Relaxed structures from a DFT study of an O vacancy near the interface of amorphous HfO2 on amorphous In3GaZn2O8

They can include metastable forms and reference structures, such as a clean host or a free molecule. Learned potentials proposed many of the starting structures, and made any amorphous part.

A reaction's end (Ga10Hf40In30O159Zn20), relaxed in HSE06:
259
Lattice="11 0 0 0 11 0 0 0 26.6804" pbc="T T T"
O 4.341 5.783 0.326
In 1.711 9.246 0.266
O 5.041 0.043 0.523
O 3.469 8.286 0.71
Ga 0.825 4.086 0.759
O 10.498 5.399 0.925
In 9.633 1.833 0.965
Zn 5.081 1.899 1.1
O 0.407 7.789 1.123
O 7.032 5.306 1.441
Zn 6.899 7.394 1.417
O 7.43 9.688 1.468
O 8.849 7.367 1.567
In 9.602 9.412 1.797
In 1.898 0.952 1.905
O 0.596 2.597 1.922
In 4.847 9.518 1.932
O 0.682 10.227 1.889
O 1.934 5.082 1.968
In 3.656 6.535 2.104
Zn 7.211 0.412 2.331
O 3.55 2.178 2.411
In 8.898 5.285 2.371
Ga 0.729 6.474 2.417
O 9.224 0.429 2.499
O 6.429 2.288 2.539
Zn 5.938 4.141 2.469
O 5.378 7.634 2.749
O 9.167 3.221 2.793
O 3.1 10.418 2.887
Zn 3.015 3.835 3.269
O 2.118 7.376 3.275
O 4.599 5.056 3.456
O 5.738 10.698 3.535
O 10.479 6.013 3.666
In 1.518 9.273 3.683
Zn 4.201 0.872 3.798
O 10.243 9.116 3.889
Zn 7.767 2.435 3.994
In 0.008 3.347 4.023
O 0.634 1.288 4.341
O 7.889 5.666 4.257
In 9.907 0.126 4.549
In 5.76 6.606 4.666
In 9.195 7.427 4.678
O 1.852 4.034 4.76
O 7.229 8.152 4.898
O 7.963 0.66 4.967
In 6.486 9.961 5.366
O 3.458 1.237 5.477
O 9.797 3.695 5.646
O 7.062 3.098 5.7
O 3.844 7.003 5.686
O 1.846 9.351 5.736
Ga 8.076 4.665 5.865
In 2.606 5.322 6.212
In 1.537 1.062 6.267
O 6.304 5.521 6.347
Ga 3.381 8.581 6.528
O 10.627 10.998 6.542
O 9.889 7.908 6.559
Ga 4.288 0.218 6.8
Zn 5.479 3.562 6.862
In 7.58 1.404 6.978
Zn 0.309 9.149 6.981
O 7.351 10.329 7.227
O 5.506 1.52 7.353
O 3.833 4.295 7.474
O 8.803 5.293 7.468
O 1.021 5.504 7.484
In 10.575 3.953 7.66
O 2.783 0.23 7.877
O 0.848 2.212 7.921
Ga 9.142 7.025 7.948
O 9.063 2.285 8.063
Zn 6.358 6.036 8.17
O 2.834 8.118 8.232
In 10.298 0.564 8.571
O 6.322 4.058 8.791
O 7.531 7.532 8.751
O 0.478 9.749 8.867
Zn 1.476 6.709 8.98
In 7.029 9.631 9.125
Zn 5.374 1.274 9.35
O 10.408 7.003 9.289
Zn 2.127 1.928 9.361
In 4.3 4.454 9.528
In 2.624 9.776 9.528
O 5 10.347 9.599
O 7.255 1.23 9.706
In 8.008 3.339 9.735
O 9.032 10.024 9.736
O 10.029 4.213 9.781
O 5.267 6.4 9.834
O 3.981 2.445 9.879
O 2.662 5.638 10.244
Ga 10.505 8.783 10.257
O 10.409 1.179 10.522
O 2.312 0.437 10.732
O 1.332 8.011 10.697
Ga 9.795 5.883 10.772
In 7.001 7.027 10.995
In 3.775 7.162 11.138
In 8.496 0.573 11.239
O 1.641 2.946 11.179
O 8.006 5.244 11.159
O 6.638 9.045 11.184
O 9.16 7.642 11.323
In 10.6 3.011 11.574
O 3.557 9.125 11.567
Ga 5.154 10.107 11.561
Zn 0.752 0.372 11.841
O 8.499 2.688 11.754
In 3.568 1.905 11.917
O 4.037 4.047 12.114
In 2.028 4.763 12.101
O 10.809 9.666 12.075
O 5.423 0.866 12.231
O 10.869 5.21 12.16
O 5.404 6.73 12.55
In 1.331 8.309 12.775
Zn 8.042 4.192 12.901
O 8.067 10.692 13.024
In 9.123 8.785 13.074
O 10.829 1.509 13.154
O 2.597 6.576 13.163
Ga 4.967 5.079 13.275
O 2.622 1 13.558
O 5.209 9.845 13.68
O 6.391 4.085 13.803
O 10.704 7.477 13.846
O 1.236 3.925 13.949
Zn 5.875 8.035 13.983
O 7.736 7.738 14.1
Hf 6.364 0.411 14.213
Zn 3.375 10.362 14.331
O 9.197 4.584 14.411
Hf 10.972 5.57 14.364
O 2.238 8.761 14.646
Zn 9.794 0.731 14.696
Hf 1.198 2.026 14.681
O 4.319 5.296 15.011
O 5.216 1.922 15.101
Hf 3.133 6.995 15.344
O 8.08 0.459 15.389
O 0.498 10.949 15.391
Zn 8.293 6.72 15.576
O 10.452 2.44 15.663
O 4.895 7.972 15.677
Hf 5.826 3.898 15.777
O 1.485 5.909 15.815
O 2.467 2.375 16.231
O 10.01 5.949 16.244
O 5.872 10.767 16.189
O 3.126 10.715 16.288
O 7.489 2.812 16.391
Hf 9.262 3.864 16.434
O 6.953 5.454 16.387
Hf 1.377 9.74 16.678
Hf 4.346 1.212 16.849
O 7.645 7.942 17.068
Hf 5.815 8.935 17.203
Hf 7.788 0.923 17.317
O 4.666 3.394 17.344
O 2.481 7.829 17.257
O 10.797 8.294 17.382
O 0.143 4.121 17.597
Hf 0.648 6.42 17.637
O 9.472 10.695 17.671
Hf 2.023 3.322 17.908
O 9.252 2.09 18.243
O 8.643 4.667 18.214
O 5.948 1.276 18.328
Hf 9.045 8.818 18.347
Hf 7.087 6.027 18.352
O 5.314 7.399 18.438
O 4.5 9.903 18.529
O 7.224 10.029 18.526
O 1.292 10.684 18.474
O 3.367 1.895 18.68
O 2.185 5.191 18.709
O 0.903 2.147 19.126
Hf 10.491 0.58 19.228
O 5.984 4.814 19.328
Hf 5.245 3.001 19.449
Hf 10.057 3.692 19.433
Hf 3.631 8.159 19.404
O 10.695 5.895 19.505
O 8.352 7.2 19.502
O 1.52 7.74 19.761
O 10.024 9.502 19.999
Hf 5.899 10.706 20.032
Hf 2.5 0.692 20.093
O 6.83 2.45 20.517
Hf 1.537 5.798 20.634
O 4.519 1.046 20.728
O 9.837 1.959 20.703
O 8.72 4.515 20.731
O 3.636 6.567 20.657
O 2.721 9.733 20.751
O 5.07 9.037 20.91
O 0.641 0.204 21.003
O 0.49 4.01 21.034
Hf 9.309 6.356 21.139
O 4.305 3.699 21.154
Hf 0.712 9.092 21.195
O 7.32 10.642 21.39
O 2.304 1.941 21.719
O 0.114 6.997 21.883
Hf 7.491 3.501 21.999
Hf 0.322 2.164 22.078
O 8.054 7.62 22.105
Hf 4.397 5.503 22.233
O 6.415 5.222 22.394
O 2.261 5.65 22.535
Hf 3.904 9.155 22.604
Hf 4.157 2.163 22.656
Hf 8.215 9.533 22.671
O 1.967 8.576 22.828
O 10.23 9.416 22.801
O 4.207 0.052 23.123
O 8.866 5.372 23.078
O 6.196 2.373 23.26
O 8.896 2.629 23.28
O 4.795 7.384 23.274
O 4.04 4.063 23.64
O 0.599 0.694 23.722
O 0.424 3.265 23.819
Hf 7.276 6.594 23.804
Hf 1.352 6.878 23.823
O 7.287 8.653 24.271
O 8.621 10.922 24.253
O 3.211 1.844 24.566
Hf 9.718 4.23 24.557
Hf 7.54 1.716 24.674
Hf 10.518 10.264 24.692
O 3.759 9.219 24.847
O 6.142 0.206 24.94
O 10.942 5.924 24.916
O 5.769 5.823 25.007
O 2.815 6.319 25.044
O 0.593 8.52 25.243
Hf 4.132 0.135 25.264
Hf 1.167 1.92 25.258
O 8.035 3.523 25.482
O 8.426 6.254 25.484
Hf 3.847 4.347 25.607
Hf 4.496 7.404 25.585
Hf 7.304 9.912 26.078
O 10.848 0.592 26.194
O 10.592 3.136 26.214
O 9.305 9.165 26.22
O 2.16 3.525 26.287
Zn 6.76 4.697 26.315
O 5.272 3.201 26.397
Hf 10.031 7.122 26.371
O 2.375 0.299 26.496
O 7.957 0.981 26.627
O 6.039 8.328 26.565
